Relaxed structures: Fm-3m Pt(111) on F-43m CdS(111)A

9 cells of Pt(111) on 4 of CdS(111)A, with [1-10] along [10-1]; the film is strained by −0.7% and −0.7% in the plane and +1.1% along its normal. The learned potential PET-MAD placed the film on the substrate, for up to three pairs of terminations. DFT then relaxed up to 6 Å on each side of the interface, with the rest of the substrate held and the rest of the film rigid, and the same atoms of each slab alone.

The interface (28 Cd, 54 Pt and 28 S atoms), relaxed in r2SCAN+rVV10:
110
Lattice="8.2902 0 0 -4.1451 7.1795 0 0 0 50.4" pbc="T T F"
S 4.142 2.344 7.496
S -2.031 6.013 7.499
S 2.023 6.007 7.497
Cd 4.143 0.003 8.45
Cd 2.458 3.814 8.492
Cd 5.827 3.816 8.486
Cd 4.139 6.735 8.488
S -0.002 0.014 10.979
S 4.142 0 11.015
S -2.066 3.585 10.979
S 2.059 3.585 10.982
Cd 2.086 1.189 11.821
Cd 6.199 1.188 11.82
Cd -0.005 4.804 11.821
Cd 4.142 4.788 11.839
S 2.072 1.197 14.363
S 6.218 1.197 14.363
S 0 4.786 14.363
S 4.145 4.786 14.363
Cd 0 2.393 15.209
Cd 4.145 2.393 15.209
Cd -2.073 5.983 15.209
Cd 2.072 5.983 15.209
S 0 2.393 17.747
S 4.145 2.393 17.747
S -2.073 5.983 17.747
S 2.072 5.983 17.747
Cd 0 0 18.593
Cd 4.145 0 18.593
Cd -2.073 3.59 18.593
Cd 2.072 3.59 18.593
S 0 0 21.131
S 4.145 0 21.131
S -2.073 3.59 21.131
S 2.072 3.59 21.131
Cd 2.072 1.197 21.978
Cd 6.218 1.197 21.978
Cd 0 4.786 21.978
Cd 4.145 4.786 21.978
S 2.072 1.197 24.516
S 6.218 1.197 24.516
S 0 4.786 24.516
S 4.145 4.786 24.516
Cd 2.074 5.982 25.202
Cd 0.001 2.392 25.396
Cd 4.147 2.392 25.4
Cd -2.07 5.982 25.402
S 2.069 5.988 27.727
S -0.038 2.416 27.924
S 4.173 2.411 27.932
S -2.074 5.956 27.934
Cd 2.069 3.73 28.776
Cd 0.127 7.108 28.81
Cd 4.022 7.116 28.786
Cd -2.075 3.595 28.988
S 2.074 1.206 30.101
Pt 6.21 0.414 31.321
Pt 0.685 5.204 31.32
Pt 3.44 5.206 31.331
Pt 0.566 0.344 31.506
Pt 3.564 0.348 31.527
Pt -0.724 2.824 31.459
Pt 4.857 2.825 31.456
Pt 2.068 2.947 31.503
Pt -2.079 5.169 31.456
Pt 0.687 2.009 33.798
Pt 3.46 2.008 33.799
Pt 6.221 1.996 33.777
Pt -0.68 4.402 33.777
Pt 2.074 4.41 33.758
Pt 4.831 4.402 33.78
Pt -2.071 6.787 33.8
Pt 0.707 6.784 33.761
Pt 3.446 6.786 33.759
Pt -0.657 1.183 36.068
Pt 2.11 1.187 36.075
Pt 4.873 1.183 36.056
Pt -2.033 3.578 36.066
Pt 0.73 3.585 36.068
Pt 3.486 3.587 36.062
Pt -3.425 5.974 36.063
Pt -0.65 5.975 36.056
Pt 2.113 5.971 36.077
Pt 0.814 0.339 38.337
Pt 3.578 0.339 38.337
Pt 6.341 0.339 38.337
Pt -0.568 2.732 38.337
Pt 2.196 2.732 38.337
Pt 4.959 2.732 38.337
Pt -1.949 5.125 38.337
Pt 0.814 5.125 38.337
Pt 3.578 5.125 38.337
Pt 0.815 1.934 40.611
Pt 3.578 1.934 40.611
Pt 6.342 1.934 40.611
Pt -0.567 4.327 40.611
Pt 2.197 4.327 40.611
Pt 4.96 4.327 40.611
Pt -1.948 6.721 40.611
Pt 0.815 6.721 40.611
Pt 3.578 6.721 40.611
Pt -0.567 1.14 42.924
Pt 2.197 1.14 42.924
Pt 4.96 1.14 42.924
Pt -1.948 3.534 42.924
Pt 0.815 3.534 42.924
Pt 3.579 3.534 42.924
Pt -3.33 5.927 42.924
Pt -0.566 5.927 42.924
Pt 2.197 5.927 42.924

The strained slab of Fm-3m Pt(111) alone (54 Pt atoms), relaxed in r2SCAN+rVV10:
54
Lattice="8.2902 0 0 -4.1451 7.1795 0 0 0 25.6" pbc="T T F"
Pt 0.444 0.554 7.092
Pt 3.208 0.554 7.092
Pt 5.971 0.554 7.092
Pt -0.937 2.947 7.092
Pt 1.826 2.947 7.092
Pt 4.59 2.947 7.092
Pt -2.319 5.34 7.092
Pt 0.444 5.34 7.092
Pt 3.208 5.34 7.092
Pt 0.534 2.097 9.403
Pt 3.298 2.097 9.403
Pt 6.061 2.097 9.403
Pt -0.848 4.49 9.403
Pt 1.916 4.49 9.403
Pt 4.679 4.49 9.403
Pt -2.229 6.883 9.403
Pt 0.534 6.883 9.403
Pt 3.298 6.883 9.403
Pt 1.993 1.254 11.668
Pt 4.756 1.254 11.668
Pt 7.519 1.254 11.668
Pt 0.611 3.648 11.668
Pt 3.374 3.648 11.668
Pt 6.138 3.648 11.668
Pt -0.771 6.041 11.668
Pt 1.993 6.041 11.668
Pt 4.756 6.041 11.668
Pt 0.705 0.402 13.936
Pt 3.468 0.402 13.936
Pt 6.232 0.402 13.936
Pt -0.677 2.795 13.936
Pt 2.087 2.795 13.936
Pt 4.85 2.795 13.936
Pt -2.058 5.188 13.936
Pt 0.705 5.188 13.936
Pt 3.468 5.188 13.936
Pt 0.706 1.997 16.211
Pt 3.469 1.997 16.211
Pt 6.232 1.997 16.211
Pt -0.676 4.391 16.211
Pt 2.087 4.391 16.211
Pt 4.851 4.391 16.211
Pt -2.058 6.784 16.211
Pt 0.706 6.784 16.211
Pt 3.469 6.784 16.211
Pt -0.676 1.204 18.524
Pt 2.088 1.204 18.524
Pt 4.851 1.204 18.524
Pt -2.057 3.597 18.524
Pt 0.706 3.597 18.524
Pt 3.469 3.597 18.524
Pt -3.439 5.99 18.524
Pt -0.676 5.99 18.524
Pt 2.088 5.99 18.524

The interface (28 Cd, 54 Pt and 28 S atoms), relaxed in r2SCAN+rVV10:
110
Lattice="8.2902 0 0 -4.1451 7.1795 0 0 0 50.4" pbc="T T F"
Cd 2.065 1.183 7.462
S 2.071 5.982 8.273
S 0.082 2.341 8.446
S 4.054 2.338 8.431
S -2.074 6.072 8.45
Cd 6.213 3.579 9.078
Cd 2.073 3.782 9.381
Cd 0.167 7.077 9.388
Cd 3.974 7.077 9.391
S -2.073 3.59 11.692
S 2.073 3.593 11.892
S 0.003 7.178 11.895
S 4.143 7.176 11.897
Cd 2.072 1.197 12.674
Cd 6.218 1.197 12.674
Cd 0 4.786 12.674
Cd 4.145 4.786 12.674
S 2.072 1.197 15.212
S 6.218 1.197 15.212
S 0 4.786 15.212
S 4.145 4.786 15.212
Cd 0 2.393 16.058
Cd 4.145 2.393 16.058
Cd -2.073 5.983 16.058
Cd 2.072 5.983 16.058
S 0 2.393 18.597
S 4.145 2.393 18.597
S -2.073 5.983 18.597
S 2.072 5.983 18.597
Cd 0 0 19.443
Cd 4.145 0 19.443
Cd -2.073 3.59 19.443
Cd 2.072 3.59 19.443
S 0 0 21.981
S 4.145 0 21.981
S -2.073 3.59 21.981
S 2.072 3.59 21.981
Cd 2.072 1.197 22.827
Cd 6.218 1.197 22.827
Cd 0 4.786 22.827
Cd 4.145 4.786 22.827
S 6.236 1.037 25.318
S 1.993 1.141 25.344
S 4.034 4.848 25.329
S -0.186 4.694 25.46
Cd 4.133 2.364 25.742
Cd -0.08 2.253 26.324
Cd 1.884 5.852 26.289
Cd -2.259 5.992 26.39
S 4.605 2.565 28.159
S 2.809 6.309 28.708
S 0.514 2.436 28.828
S -1.681 6.22 28.875
Cd 4.696 0.306 29.221
Cd -1.7 3.676 29.186
Cd 2.69 3.772 29.207
Pt 0.335 1.712 31.088
Pt -2.43 6.497 31.115
Pt 3.066 6.476 31.096
Pt 3.096 1.71 31.51
Pt 5.869 1.707 31.532
Pt 4.486 4.103 31.501
Pt -1.057 4.095 31.735
Pt 1.678 4.109 31.677
Pt 0.326 6.49 31.709
Pt 0.299 0.132 33.318
Pt 3.003 0.133 33.826
Pt 1.653 2.483 33.816
Pt 4.437 2.521 33.846
Pt -2.509 4.96 33.834
Pt 3.076 4.953 33.808
Pt 5.87 0.123 33.863
Pt -1.061 2.471 33.873
Pt 0.296 4.912 33.942
Pt 1.624 0.92 36.052
Pt 4.407 0.932 36.11
Pt 7.202 0.916 36.089
Pt 0.272 3.316 36.14
Pt 3.03 3.33 36.108
Pt 5.794 3.333 36.11
Pt -1.132 5.731 36.116
Pt 1.66 5.723 36.138
Pt 4.41 5.751 36.053
Pt 0.232 1.752 38.372
Pt 2.995 1.752 38.372
Pt 5.759 1.752 38.372
Pt -1.15 4.146 38.372
Pt 1.613 4.146 38.372
Pt 4.377 4.146 38.372
Pt -2.532 6.539 38.372
Pt 0.232 6.539 38.372
Pt 2.995 6.539 38.372
Pt 0.232 0.157 40.646
Pt 2.996 0.157 40.646
Pt 5.759 0.157 40.646
Pt -1.149 2.551 40.646
Pt 1.614 2.551 40.646
Pt 4.377 2.551 40.646
Pt -2.531 4.944 40.646
Pt 0.232 4.944 40.646
Pt 2.996 4.944 40.646
Pt 1.611 0.957 42.96
Pt 4.374 0.957 42.96
Pt 7.138 0.957 42.96
Pt 0.229 3.351 42.96
Pt 2.993 3.351 42.96
Pt 5.756 3.351 42.96
Pt -1.153 5.744 42.96
Pt 1.611 5.744 42.96
Pt 4.374 5.744 42.96

The slab of F-43m CdS(111)A alone (28 Cd and 28 S atoms), relaxed in r2SCAN+rVV10:
56
Lattice="8.2902 0 0 -4.1451 7.1795 0 0 0 34.56" pbc="T T F"
Cd 2.065 1.183 6.582
S 2.071 5.982 7.393
S 0.082 2.341 7.565
S 4.054 2.338 7.551
S -2.074 6.072 7.569
Cd 6.213 3.579 8.197
Cd 2.073 3.782 8.501
Cd 0.167 7.077 8.508
Cd 3.974 7.077 8.51
S -2.073 3.59 10.811
S 2.073 3.593 11.011
S 0.003 7.178 11.015
S 4.143 7.176 11.017
Cd 2.072 1.197 11.793
Cd 6.218 1.197 11.793
Cd 0 4.786 11.793
Cd 4.145 4.786 11.793
S 2.072 1.197 14.332
S 6.218 1.197 14.332
S 0 4.786 14.332
S 4.145 4.786 14.332
Cd 0 2.393 15.178
Cd 4.145 2.393 15.178
Cd -2.073 5.983 15.178
Cd 2.072 5.983 15.178
S 0 2.393 17.716
S 4.145 2.393 17.716
S -2.073 5.983 17.716
S 2.072 5.983 17.716
Cd 0 0 18.562
Cd 4.145 0 18.562
Cd -2.073 3.59 18.562
Cd 2.072 3.59 18.562
S 0 0 21.101
S 4.145 0 21.101
S -2.073 3.59 21.101
S 2.072 3.59 21.101
Cd 2.072 1.197 21.947
Cd 6.218 1.197 21.947
Cd 0 4.786 21.947
Cd 4.145 4.786 21.947
S 2.076 1.194 24.464
S 6.221 1.194 24.463
S 0 4.781 24.506
S 4.146 4.785 24.463
Cd 4.149 2.391 25.276
Cd 0.004 2.357 25.364
Cd -2.098 5.995 25.359
Cd 2.099 5.995 25.357
S 4.153 2.395 27.847
S 0.008 2.181 27.893
S -2.253 6.092 27.889
S 2.262 6.094 27.886
Cd -1.922 3.675 27.978
Cd 1.939 3.676 27.976
Cd 0.003 7.015 27.977
